Relaxed structures from a DFT study of Ti on Al's site in GaAl7N8 (Cm)

They can include metastable forms and reference structures, such as a clean host or a free molecule. Learned potentials proposed many of the starting structures, and made any amorphous part.

A periodic cell (Al27Ga4N32Ti, charge -1, atomic moments summing to 1.5 μB), relaxed in r2SCAN:
64
Lattice="-5.0094 -6.2314 -5.3961 5.0094 -6.2314 5.3961 -5.0098 -6.2314 5.3975" pbc="T T T"
Al -4.996 -7.834 -2.696
N -4.376 -9.375 -1.838
Al -2.484 -9.333 -1.803
Al -2.462 -6.252 -1.79
Al -2.477 -3.08 -1.784
N -4.297 -6.44 -1.742
N -6.912 -12.452 0.009
Al -5.01 -12.455 0.002
N -1.972 -12.442 0.003
Ga -0.01 -12.446 0.003
N -6.965 -9.322 0.007
Ga -5.019 -9.312 -0.007
N -1.911 -9.322 0
Al 0.006 -9.343 0.008
N -1.934 -6.211 0.021
Ga 0.004 -6.222 0.006
N -1.897 -3.097 0.026
Al -0.001 -3.1 0.009
N 0.645 -10.87 0.838
Al -7.518 -10.891 0.911
N -4.436 -10.915 0.906
Al -2.545 -10.87 0.889
Al -2.518 -7.767 0.909
N 0.604 -7.808 0.925
N -4.407 -7.735 0.932
Al -2.499 -4.654 0.918
N 0.611 -4.627 0.926
N 0.612 -1.583 0.919
N -6.876 -14.025 2.693
Al -4.993 -14.009 2.7
N -1.894 -14 2.713
N -6.914 -10.894 2.719
Al -4.998 -10.889 2.704
N -2.106 -10.841 2.687
Al -5.017 -7.758 2.698
N -1.91 -7.758 2.708
Al -0.006 -7.74 2.701
Al -0.003 -4.664 2.702
N -1.897 -4.646 2.716
Ti -0.058 -10.939 2.878
N -4.415 -15.558 3.599
Al -2.517 -15.555 3.606
N -4.401 -12.455 3.57
Al -2.491 -12.423 3.616
N -4.458 -9.312 3.607
Al -2.564 -9.297 3.604
N 0.677 -9.169 3.615
N -4.388 -6.221 3.56
Al -2.499 -6.204 3.608
N 0.59 -6.193 3.598
Al 2.491 -6.212 3.594
N -1.93 -12.46 5.426
Al -0.004 -12.413 5.357
Ga -0.009 -9.365 5.387
N -1.978 -9.325 5.402
Al -2.514 -14.007 6.318
Al -2.505 -10.893 6.304
Al -2.501 -7.769 6.311
Al 2.498 -7.772 6.312
N 0.612 -7.74 6.327
N 0.633 -10.924 6.357
N -1.894 -13.988 8.103
N -1.893 -10.893 8.1
Al 0.008 -10.892 8.112

A periodic cell (Al27Ga4N32Ti, charge +1), relaxed in HSE06:
64
Lattice="-5.0094 -6.2314 -5.3961 5.0094 -6.2314 5.3961 -5.0098 -6.2314 5.3975" pbc="T T T"
Al -5.014 -7.826 -2.706
N -4.383 -9.352 -1.833
Al -2.486 -9.351 -1.806
N -4.409 -6.258 -1.787
Al -2.475 -6.246 -1.797
Al -2.451 -3.102 -1.793
N -6.965 -9.346 -0.003
Ga -5.014 -9.346 -0.004
N -1.902 -9.346 0.001
Al -5.011 -6.24 0.037
N -1.954 -6.233 0.001
Ga -0.003 -6.225 0
N -1.901 -3.115 0.006
Al -7.477 -10.908 0.891
N -4.401 -10.934 0.922
Al -2.515 -10.899 0.875
N 0.618 -10.875 0.891
N -4.396 -7.768 0.924
Al -2.503 -7.792 0.905
N 0.612 -7.817 0.919
Al -2.498 -4.671 0.907
N 0.613 -4.645 0.921
N 0.612 -1.586 0.919
N -6.905 -14.02 2.7
Al -5.004 -14.017 2.698
N -1.898 -14.024 2.701
N -6.928 -10.908 2.702
Al -5.008 -10.907 2.701
N -1.89 -10.899 2.7
Ti 0.036 -10.901 2.701
Al -5.005 -7.788 2.699
N -1.899 -7.792 2.701
Al -0.005 -7.756 2.689
N -1.898 -4.669 2.7
Al 0.002 -4.671 2.7
N -4.416 -15.577 3.588
Al -2.512 -15.583 3.59
N -4.387 -12.461 3.561
Al -2.499 -12.487 3.611
N -4.421 -9.348 3.597
Al -2.526 -9.322 3.606
N 0.631 -9.321 3.573
N -4.384 -6.231 3.556
Al -2.486 -6.226 3.593
N 0.594 -6.226 3.597
Al 2.497 -6.228 3.587
Al -5.012 -15.551 5.373
N -1.902 -12.464 5.401
Al -5.002 -9.353 5.403
N -1.957 -9.346 5.396
Ga -0.016 -9.341 5.433
Ga -5.026 -6.263 5.368
N -1.902 -6.233 5.397
Al 0.007 -6.232 5.396
N 3.053 -6.231 5.394
Al -2.502 -14.021 6.303
Al -2.505 -10.908 6.305
N 0.613 -10.934 6.313
Al -2.502 -7.783 6.304
N 0.614 -7.756 6.316
Al 2.507 -7.792 6.301
N -1.898 -14.014 8.097
N -1.897 -10.909 8.096
Al 0.002 -10.907 8.097

A periodic cell (Al27Ga4N32Ti, net moment 1 μB), relaxed in HSE06:
64
Lattice="-5.0094 -6.2314 -5.3961 5.0094 -6.2314 5.3961 -5.0098 -6.2314 5.3975" pbc="T T T"
Al -5.017 -7.817 -2.694
N -4.387 -9.367 -1.846
Al -2.491 -9.352 -1.809
N -4.381 -6.336 -1.757
Al -2.499 -6.261 -1.789
Al -2.472 -3.088 -1.786
N -6.96 -9.336 -0.013
Ga -5.012 -9.345 -0.013
N -1.908 -9.349 -0.006
Al -5.012 -6.256 0.01
N -1.952 -6.234 0.01
Ga -0.006 -6.235 0.004
N -1.904 -3.113 0.011
Al -0.002 -3.118 0.009
N 0.652 -10.89 0.808
Al -7.488 -10.91 0.868
N -4.416 -10.935 0.912
Al -2.515 -10.893 0.91
N -4.394 -7.773 0.927
Al -2.502 -7.799 0.906
N 0.609 -7.832 0.92
Al -2.506 -4.669 0.902
N 0.613 -4.646 0.918
N 0.605 -1.587 0.918
N -6.905 -14.026 2.695
Al -5.011 -14.017 2.698
N -1.908 -14.017 2.701
N -6.956 -10.907 2.701
Al -5.016 -10.904 2.698
N -1.96 -10.887 2.706
Ti 0.095 -10.88 2.713
Al -5.014 -7.793 2.692
N -1.907 -7.792 2.702
Al -0.009 -7.754 2.699
N -1.909 -4.669 2.698
Al -0.008 -4.673 2.693
N -4.391 -6.241 3.537
N -4.418 -15.574 3.576
Al -2.518 -15.575 3.584
N -4.408 -12.465 3.565
Al -2.501 -12.452 3.596
N -4.445 -9.343 3.605
Al -2.54 -9.342 3.593
N 0.641 -9.243 3.62
Al -2.496 -6.231 3.59
N 0.588 -6.211 3.59
Al 2.489 -6.226 3.586
Al -5.012 -15.58 5.369
N -1.911 -12.464 5.396
N -1.97 -9.345 5.396
Ga -0.021 -9.328 5.431
N -1.9 -6.244 5.387
Al 0.002 -6.232 5.389
N 3.039 -6.228 5.391
Al -2.504 -14.019 6.299
Al -2.502 -10.911 6.302
N 0.606 -10.941 6.304
Al -2.508 -7.783 6.302
Al 2.504 -7.789 6.303
N 0.613 -7.742 6.327
N -1.9 -14.009 8.093
N -1.898 -10.91 8.095
Al 0.001 -10.908 8.09
Ga -0.02 -12.477 10.761

A periodic cell (Al27Ga4N32Ti, charge -1, net moment 2 μB), relaxed in HSE06:
64
Lattice="-5.0094 -6.2314 -5.3961 5.0094 -6.2314 5.3961 -5.0098 -6.2314 5.3975" pbc="T T T"
Al -5.014 -7.818 -2.677
N -4.387 -9.383 -1.851
Al -2.495 -9.35 -1.811
Al -2.518 -6.272 -1.777
N -4.363 -6.426 -1.679
N -6.946 -9.33 -0.014
Ga -5.002 -9.341 -0.013
N -1.916 -9.344 -0.012
Al -5.016 -6.269 0.028
N -1.94 -6.231 0.022
Ga 0.001 -6.234 0.009
N -1.888 -3.115 0.027
Al 0.008 -3.112 0.015
Al -7.502 -10.909 0.858
N -4.42 -10.935 0.91
Al -2.505 -10.899 0.924
Al -2.501 -7.8 0.91
N 0.61 -7.832 0.923
Al -2.509 -4.669 0.902
N 0.62 -4.642 0.922
N 0.609 -1.579 0.927
N -4.388 -7.784 0.951
N -6.898 -14.027 2.693
Al -5.009 -14.006 2.696
N -1.906 -14.025 2.703
N -6.97 -10.909 2.704
Al -5.018 -10.904 2.701
N -1.995 -10.901 2.698
Ti 0.214 -10.903 2.703
Al -5.007 -7.803 2.703
N -1.904 -7.791 2.704
Al -0.005 -7.764 2.714
N -1.913 -4.67 2.702
Al -0.011 -4.674 2.692
N -4.388 -6.248 3.527
N -4.419 -15.558 3.562
Al -2.522 -15.572 3.589
N -4.408 -12.463 3.573
Al -2.486 -12.442 3.586
Al -2.513 -9.366 3.583
N -4.439 -9.346 3.616
Al 2.531 -9.309 3.623
Al -2.497 -6.236 3.593
N 0.59 -6.198 3.582
Al 2.488 -6.229 3.583
N 0.688 -9.156 3.674
Al -5.018 -15.576 5.358
N -1.917 -12.467 5.405
N -1.971 -9.343 5.402
Ga -0.016 -9.318 5.419
N -1.888 -6.247 5.384
Al 0.011 -6.232 5.385
N 3.037 -6.232 5.384
N -4.335 -17.103 6.092
Al -2.503 -14.022 6.304
Al -2.496 -10.91 6.302
N 0.605 -10.939 6.309
Al -2.505 -7.777 6.304
Al 2.506 -7.787 6.307
N 0.619 -7.732 6.338
N -1.886 -14.004 8.091
N -1.893 -10.909 8.097
Al 0.006 -10.904 8.094
Ga -0.019 -12.465 10.758

A periodic cell (Al27Ga4N32Ti, charge -3, net moment 2 μB), relaxed in HSE06:
64
Lattice="-5.0094 -6.2314 -5.3961 5.0094 -6.2314 5.3961 -5.0098 -6.2314 5.3975" pbc="T T T"
Al -5.041 -7.771 -2.662
N -4.406 -9.361 -1.847
Al -2.51 -9.346 -1.798
Al -2.523 -6.228 -1.786
Al -2.209 -3.087 -1.804
N -4.379 -6.332 -1.746
N -6.916 -12.475 0.027
Ga -0.039 -12.435 0.035
N -6.964 -9.339 0.02
Ga -5.019 -9.333 -0.004
N -1.939 -9.347 0.002
N -1.958 -6.224 0.015
Ga -0.025 -6.243 -0.014
Al -0.02 -9.359 0.075
N -1.796 -3.131 0.051
N 0.66 -10.885 0.832
N -4.433 -10.956 0.864
Al -7.515 -10.909 0.934
Al -2.541 -10.92 0.895
Al -2.521 -7.782 0.913
N 0.616 -7.786 0.895
N -4.396 -7.75 0.903
Al -2.488 -4.658 0.932
N 0.57 -4.696 0.958
N 0.553 -1.532 0.97
Al -5.027 -14.058 2.673
N -1.94 -14.052 2.716
N -6.916 -14.017 2.733
N -2.141 -10.97 2.668
N -6.816 -10.949 2.702
Al -4.906 -10.928 2.688
Al -4.917 -7.764 2.696
Al -0.016 -7.835 2.688
N -1.954 -7.735 2.706
N -1.91 -4.657 2.747
Al -0.026 -4.686 2.723
Ti -0.007 -10.565 2.926
N 1.057 -9.091 3.465
N -4.451 -15.575 3.628
Al -2.553 -15.581 3.628
N -4.414 -12.517 3.559
Al -2.52 -12.485 3.607
Al -2.377 -9.388 3.649
N -4.422 -9.34 3.597
Al 2.477 -6.271 3.592
N -4.387 -6.227 3.606
Al -2.51 -6.216 3.632
N 0.568 -6.229 3.588
Ga -0.143 -9.516 5.222
N -1.934 -12.465 5.42
Al -0.009 -12.383 5.376
Al -4.877 -9.339 5.437
Al -0.008 -6.292 5.388
N 3.012 -6.259 5.392
N -2.27 -9.32 5.547
Al -2.501 -14.018 6.337
Al -2.556 -10.93 6.35
N 0.566 -7.845 6.28
Al 2.472 -7.842 6.287
N 0.656 -10.956 6.422
Al -2.573 -7.746 6.367
N -1.765 -13.948 8.067
N -1.915 -10.922 8.136
Al -0.005 -10.913 8.142

A periodic cell (Al27Ga4N32Ti, charge -2, net moment 3 μB), relaxed in HSE06:
64
Lattice="-5.0094 -6.2314 -5.3961 5.0094 -6.2314 5.3961 -5.0098 -6.2314 5.3975" pbc="T T T"
Al -5.008 -7.839 -2.694
N -4.38 -9.39 -1.847
Al -2.491 -9.344 -1.815
Al -2.488 -6.269 -1.786
Al -2.431 -3.074 -1.786
N -4.303 -6.495 -1.718
Ga -0.017 -12.45 0.009
Al 0 -9.351 -0.001
N -6.957 -9.337 -0.004
Ga -5.013 -9.321 -0.015
N -1.918 -9.342 -0.012
N -1.922 -6.228 0.02
N -1.864 -3.121 0.028
N 0.648 -10.869 0.797
Al -7.522 -10.905 0.898
N -4.447 -10.935 0.879
Al -2.546 -10.905 0.887
N -4.401 -7.751 0.924
Al -2.518 -7.785 0.901
N 0.608 -7.813 0.911
Al -2.489 -4.671 0.917
N 0.615 -4.647 0.918
N 0.606 -1.581 0.921
N -6.879 -14.034 2.69
Al -4.996 -14.033 2.673
N -1.908 -14.033 2.696
N -6.92 -10.912 2.711
Al -4.978 -10.911 2.688
N -2.131 -10.904 2.657
Al -4.987 -7.772 2.689
N -1.903 -7.784 2.699
Al 0.005 -7.735 2.694
N -1.893 -4.668 2.718
Al -0.002 -4.668 2.693
Ti 0.049 -10.88 2.892
N -4.419 -15.568 3.595
Al -2.522 -15.575 3.6
N -4.411 -12.485 3.559
Al -2.489 -12.445 3.585
Al -2.512 -9.368 3.586
N -4.445 -9.332 3.598
N 0.78 -9.059 3.625
N -4.383 -6.241 3.572
Al -2.496 -6.233 3.604
N 0.592 -6.181 3.582
Al 2.492 -6.235 3.579
Al -0.003 -12.395 5.347
Ga -0.031 -9.467 5.295
Ga -5 -12.466 5.388
N -1.937 -12.475 5.41
Al -4.982 -9.34 5.403
N -2.009 -9.329 5.41
Al 0.004 -6.261 5.386
N -1.9 -6.238 5.398
N 3.034 -6.241 5.38
Al -2.503 -14.022 6.307
Al -2.498 -10.906 6.294
Al -2.506 -7.779 6.31
N 0.596 -7.786 6.306
Al 2.478 -7.804 6.293
N 0.659 -10.947 6.395
N -1.855 -13.989 8.079
N -1.89 -10.909 8.098
Al 0.015 -10.91 8.121

A periodic cell (Al27Ga4N32Ti, charge +1), relaxed in DD-RSH-CAM:
64
Lattice="-5.0094 -6.2314 -5.3961 5.0094 -6.2314 5.3961 -5.0098 -6.2314 5.3975" pbc="T T T"
Al -5.014 -7.827 -2.706
N -4.382 -9.352 -1.835
Al -2.487 -9.351 -1.808
N -4.41 -6.255 -1.788
Al -2.476 -6.246 -1.796
Al -2.451 -3.102 -1.794
N -6.966 -9.347 -0.003
Ga -5.012 -9.346 -0.004
N -1.903 -9.345 0
Al -5.011 -6.24 0.038
N -1.955 -6.233 0
Ga -0.001 -6.225 0
N -1.902 -3.114 0.005
Al -7.477 -10.908 0.891
N -4.4 -10.935 0.923
Al -2.516 -10.9 0.875
N 0.617 -10.873 0.896
N -4.395 -7.765 0.925
Al -2.503 -7.791 0.905
N 0.612 -7.819 0.92
Al -2.499 -4.672 0.907
N 0.613 -4.643 0.922
N 0.612 -1.588 0.92
N -6.905 -14.019 2.701
Al -5.004 -14.016 2.698
N -1.898 -14.025 2.701
N -6.926 -10.909 2.702
Al -5.007 -10.908 2.701
N -1.887 -10.899 2.7
Ti 0.035 -10.901 2.7
Al -5.005 -7.787 2.699
N -1.899 -7.792 2.701
Al -0.005 -7.757 2.689
N -1.898 -4.668 2.7
Al 0.003 -4.67 2.7
N -4.417 -15.577 3.588
Al -2.513 -15.583 3.59
N -4.385 -12.461 3.558
Al -2.499 -12.488 3.611
N -4.421 -9.348 3.596
Al -2.527 -9.321 3.607
N 0.631 -9.324 3.569
N -4.383 -6.231 3.554
Al -2.486 -6.226 3.592
N 0.593 -6.227 3.597
Al 2.496 -6.228 3.587
Al -5.012 -15.551 5.374
N -1.903 -12.464 5.402
Al -5.002 -9.353 5.403
N -1.958 -9.345 5.396
Ga -0.014 -9.341 5.433
Ga -5.024 -6.263 5.368
N -1.903 -6.232 5.397
Al 0.007 -6.232 5.397
N 3.052 -6.231 5.393
Al -2.503 -14.022 6.304
Al -2.506 -10.907 6.305
N 0.613 -10.936 6.315
Al -2.503 -7.783 6.304
N 0.614 -7.754 6.318
Al 2.506 -7.792 6.301
N -1.897 -14.014 8.097
N -1.897 -10.91 8.096
Al 0.002 -10.908 8.097

A periodic cell (Al27Ga4N32Ti, net moment 1 μB), relaxed in DD-RSH-CAM:
64
Lattice="-5.0094 -6.2314 -5.3961 5.0094 -6.2314 5.3961 -5.0098 -6.2314 5.3975" pbc="T T T"
Al -5.014 -7.826 -2.696
N -4.385 -9.37 -1.845
Al -2.49 -9.354 -1.809
N -4.384 -6.345 -1.757
Al -2.5 -6.263 -1.789
Al -2.473 -3.086 -1.787
N -6.959 -9.338 -0.013
Ga -5.01 -9.347 -0.012
N -1.908 -9.349 -0.003
Al -5.007 -6.257 0.015
N -1.953 -6.234 0.009
Ga -0.006 -6.232 0.001
N -1.904 -3.113 0.013
Al 0.001 -3.117 0.007
N 0.654 -10.884 0.806
Al -7.491 -10.908 0.869
N -4.419 -10.935 0.918
Al -2.519 -10.898 0.908
N -4.396 -7.775 0.931
Al -2.505 -7.796 0.907
N 0.607 -7.828 0.917
Al -2.508 -4.672 0.902
N 0.611 -4.644 0.918
N 0.604 -1.587 0.917
N -6.904 -14.028 2.695
Al -5.01 -14.015 2.696
N -1.906 -14.021 2.701
N -6.957 -10.908 2.702
Al -5.02 -10.908 2.701
N -1.976 -10.891 2.71
Ti 0.084 -10.886 2.721
Al -5.012 -7.789 2.696
N -1.907 -7.792 2.701
Al -0.008 -7.75 2.696
N -1.907 -4.668 2.697
Al -0.005 -4.671 2.693
N -4.388 -6.238 3.536
N -4.42 -15.573 3.573
Al -2.519 -15.575 3.586
N -4.408 -12.466 3.563
Al -2.506 -12.459 3.599
N -4.446 -9.344 3.601
Al -2.541 -9.34 3.598
N 0.644 -9.233 3.611
Al -2.495 -6.231 3.589
N 0.589 -6.21 3.59
Al 2.491 -6.224 3.586
Al -5.008 -15.578 5.369
N -1.908 -12.466 5.4
N -1.968 -9.343 5.399
Ga -0.016 -9.326 5.422
N -1.897 -6.241 5.388
Al 0.006 -6.23 5.392
N 3.042 -6.228 5.391
Al -2.507 -14.022 6.299
Al -2.505 -10.908 6.299
N 0.606 -10.938 6.303
Al -2.511 -7.782 6.301
Al 2.503 -7.786 6.304
N 0.613 -7.743 6.326
N -1.899 -14.007 8.092
N -1.896 -10.91 8.091
Al 0.003 -10.91 8.087
Ga -0.014 -12.473 10.76

A periodic cell (Al27Ga4N32Ti, charge -1, net moment 2 μB), relaxed in DD-RSH-CAM:
64
Lattice="-5.0094 -6.2314 -5.3961 5.0094 -6.2314 5.3961 -5.0098 -6.2314 5.3975" pbc="T T T"
Al -5.004 -7.821 -2.675
N -4.381 -9.384 -1.849
Al -2.49 -9.353 -1.812
Al -2.514 -6.272 -1.778
N -4.352 -6.433 -1.679
N -6.946 -9.331 -0.016
Ga -5.002 -9.343 -0.015
N -1.912 -9.346 -0.009
Al -5.002 -6.273 0.026
N -1.94 -6.234 0.022
Ga 0.001 -6.234 0.011
N -1.888 -3.114 0.028
Al 0.009 -3.113 0.018
Al -7.504 -10.907 0.859
N -4.43 -10.935 0.912
Al -2.521 -10.902 0.919
Al -2.5 -7.798 0.913
N 0.61 -7.83 0.924
Al -2.508 -4.672 0.902
N 0.62 -4.643 0.924
N 0.609 -1.581 0.926
N -4.387 -7.789 0.953
N -6.897 -14.029 2.692
Al -5.009 -14.006 2.697
N -1.9 -14.022 2.703
N -6.966 -10.909 2.703
Al -5.013 -10.909 2.706
N -2.05 -10.899 2.7
Ti 0.14 -10.902 2.702
Al -5.007 -7.795 2.703
N -1.899 -7.796 2.705
Al 0.005 -7.761 2.718
N -1.908 -4.668 2.7
Al -0.005 -4.671 2.694
N -4.381 -6.246 3.524
N -4.417 -15.56 3.554
Al -2.518 -15.571 3.588
N -4.414 -12.47 3.576
Al -2.499 -12.447 3.591
Al -2.528 -9.361 3.59
N -4.451 -9.341 3.615
Al 2.53 -9.308 3.621
Al -2.492 -6.237 3.59
N 0.593 -6.194 3.586
Al 2.492 -6.227 3.584
N 0.698 -9.149 3.672
Al -5.006 -15.576 5.353
N -1.909 -12.468 5.407
N -1.965 -9.342 5.402
Ga -0.004 -9.314 5.413
N -1.887 -6.247 5.385
Al 0.012 -6.231 5.389
N 3.042 -6.232 5.385
N -4.328 -17.1 6.087
Al -2.505 -14.025 6.302
Al -2.496 -10.907 6.3
N 0.607 -10.938 6.307
Al -2.507 -7.78 6.303
Al 2.506 -7.784 6.308
N 0.619 -7.729 6.342
N -1.884 -14.003 8.088
N -1.889 -10.91 8.093
Al 0.011 -10.909 8.089
Ga -0.008 -12.462 10.755

A periodic cell (Al27Ga4N32Ti, charge -2, net moment 3 μB), relaxed in DD-RSH-CAM:
64
Lattice="-5.0094 -6.2314 -5.3961 5.0094 -6.2314 5.3961 -5.0098 -6.2314 5.3975" pbc="T T T"
Al -4.999 -7.837 -2.691
N -4.378 -9.39 -1.848
Al -2.488 -9.344 -1.814
Al -2.484 -6.269 -1.786
Al -2.432 -3.075 -1.788
N -4.296 -6.49 -1.717
Ga -0.01 -12.449 0.004
N -6.957 -9.336 -0.005
Ga -5.011 -9.322 -0.015
N -1.916 -9.343 -0.01
N -1.922 -6.227 0.02
N -1.864 -3.121 0.028
N 0.654 -10.867 0.788
Al -7.52 -10.903 0.898
N -4.448 -10.937 0.878
Al -2.551 -10.906 0.886
N -4.399 -7.752 0.927
Al -2.516 -7.783 0.901
N 0.61 -7.816 0.913
Al -2.486 -4.672 0.92
N 0.613 -4.646 0.919
N 0.607 -1.58 0.923
N -6.878 -14.035 2.69
Al -4.997 -14.034 2.672
N -1.903 -14.028 2.698
N -6.914 -10.913 2.71
Al -4.975 -10.911 2.687
N -2.154 -10.901 2.66
Al -4.99 -7.771 2.687
N -1.898 -7.789 2.7
Al 0.014 -7.74 2.697
N -1.89 -4.668 2.72
Al 0 -4.668 2.695
Ti 0.017 -10.886 2.881
N -4.417 -15.567 3.592
Al -2.52 -15.572 3.599
N -4.416 -12.486 3.559
Al -2.501 -12.446 3.589
Al -2.525 -9.364 3.591
N -4.45 -9.329 3.6
N 0.782 -9.068 3.622
N -4.38 -6.242 3.566
Al -2.494 -6.236 3.602
N 0.594 -6.183 3.582
Al 2.494 -6.234 3.58
Al -0.003 -12.393 5.346
Ga -0.03 -9.469 5.294
Al -5.004 -15.584 5.394
Ga -4.999 -12.468 5.391
N -1.943 -12.476 5.412
Al -4.984 -9.338 5.406
N -2.016 -9.327 5.412
Al 0.003 -6.26 5.387
N -1.9 -6.239 5.397
N 3.035 -6.239 5.381
Al -2.503 -14.024 6.308
Al -2.501 -10.905 6.295
Al -2.507 -7.779 6.31
N 0.598 -7.782 6.308
Al 2.48 -7.803 6.293
N 0.666 -10.949 6.395
N -1.855 -13.988 8.081
N -1.887 -10.908 8.098
Al 0.02 -10.91 8.117

A periodic cell (Al27Ga4N32Ti, charge -3, net moment 2 μB), relaxed in DD-RSH-CAM:
64
Lattice="-5.0094 -6.2314 -5.3961 5.0094 -6.2314 5.3961 -5.0098 -6.2314 5.3975" pbc="T T T"
Al -5.038 -7.773 -2.66
N -4.404 -9.363 -1.848
Al -2.51 -9.346 -1.8
Al -2.522 -6.231 -1.783
Al -2.216 -3.085 -1.803
N -4.377 -6.339 -1.739
N -6.918 -12.475 0.026
Ga -0.035 -12.433 0.033
N -6.964 -9.338 0.019
Ga -5.017 -9.332 -0.003
N -1.94 -9.348 0.002
N -1.957 -6.225 0.017
Ga -0.023 -6.243 -0.01
Al -0.019 -9.358 0.067
N -1.799 -3.129 0.052
N 0.663 -10.877 0.826
N -4.437 -10.957 0.866
Al -7.514 -10.908 0.932
Al -2.548 -10.922 0.893
Al -2.522 -7.782 0.916
N 0.615 -7.791 0.897
N -4.394 -7.75 0.909
Al -2.487 -4.66 0.933
N 0.572 -4.692 0.96
N 0.553 -1.531 0.973
Al -5.027 -14.054 2.674
N -1.938 -14.051 2.718
N -6.915 -14.018 2.732
N -2.151 -10.976 2.663
N -6.821 -10.948 2.703
Al -4.911 -10.928 2.69
Al -4.92 -7.765 2.698
Al -0.01 -7.839 2.691
N -1.951 -7.736 2.707
N -1.909 -4.657 2.748
Al -0.024 -4.687 2.723
Ti -0.013 -10.578 2.915
N 1.054 -9.098 3.467
N -4.449 -15.574 3.622
Al -2.551 -15.581 3.627
N -4.417 -12.515 3.561
Al -2.525 -12.485 3.606
Al -2.378 -9.393 3.648
N -4.424 -9.341 3.599
Al 2.48 -6.268 3.592
N -4.385 -6.227 3.601
Al -2.509 -6.218 3.63
N 0.571 -6.229 3.589
Ga -0.134 -9.508 5.227
N -1.938 -12.465 5.42
Al -0.011 -12.387 5.379
Al -4.88 -9.338 5.439
Al -0.01 -6.289 5.388
N 3.013 -6.257 5.39
N -2.268 -9.318 5.547
Al -2.502 -14.019 6.337
Al -2.557 -10.926 6.347
N 0.569 -7.837 6.285
Al 2.474 -7.838 6.289
N 0.657 -10.956 6.416
Al -2.575 -7.748 6.367
N -1.766 -13.947 8.068
N -1.912 -10.92 8.133
Al -0.001 -10.913 8.137

A periodic cell (Al27Ga4N32Ti, charge -2, net moment 1 μB), relaxed in DD-RSH-CAM:
64
Lattice="-5.0094 -6.2314 -5.3961 5.0094 -6.2314 5.3961 -5.0098 -6.2314 5.3975" pbc="T T T"
Al -5.029 -7.792 -2.67
N -4.39 -9.354 -1.833
Al -2.495 -9.342 -1.792
Al -2.504 -6.245 -1.777
Al -2.341 -3.072 -1.814
N -4.363 -6.353 -1.743
N -6.917 -12.468 0.032
Ga -0.027 -12.441 0.036
N -6.963 -9.337 0.02
Ga -5.014 -9.33 0.007
N -1.918 -9.348 0.013
Al 0.002 -9.347 0.014
N -1.945 -6.231 0.025
N -1.854 -3.13 0.025
N 0.63 -10.863 0.837
N -4.429 -10.952 0.888
Al -7.537 -10.902 0.924
Al -2.538 -10.919 0.894
Al -2.51 -7.79 0.922
N 0.603 -7.785 0.882
N -4.39 -7.748 0.922
Al -2.481 -4.671 0.945
N 0.581 -4.666 0.946
N 0.563 -1.554 0.962
Al -5.014 -14.053 2.657
N -6.903 -14.019 2.728
N -1.93 -14.041 2.712
N -6.875 -10.928 2.712
Al -4.97 -10.919 2.687
N -2.071 -10.928 2.674
Al -4.958 -7.768 2.698
N -1.883 -7.802 2.727
Al 0.032 -7.718 2.668
Al -0.006 -4.66 2.721
N -1.886 -4.67 2.751
Ti -0.012 -10.729 2.974
N 0.9 -9.107 3.394
N -4.409 -12.493 3.539
N -4.428 -15.568 3.61
Al -2.532 -15.583 3.621
Al -2.52 -12.473 3.604
N -4.436 -9.344 3.6
N -4.372 -6.254 3.61
Al -2.489 -6.238 3.633
N 0.596 -6.189 3.597
Al 2.5 -6.238 3.6
Al -2.49 -9.386 3.663
Ga -0.129 -9.587 5.258
Ga -5.022 -12.457 5.371
N -1.942 -12.466 5.421
Al -0.005 -12.368 5.392
Al -4.948 -9.335 5.427
Al -0.005 -6.283 5.398
N 3.02 -6.252 5.399
N -2.18 -9.31 5.513
Al -2.507 -14.017 6.326
Al -2.541 -10.913 6.339
N 0.567 -7.848 6.265
Al 2.463 -7.832 6.289
Al -2.557 -7.754 6.359
N 0.686 -10.987 6.47
N -1.812 -13.957 8.081
N -1.896 -10.909 8.13
Al 0.016 -10.924 8.159
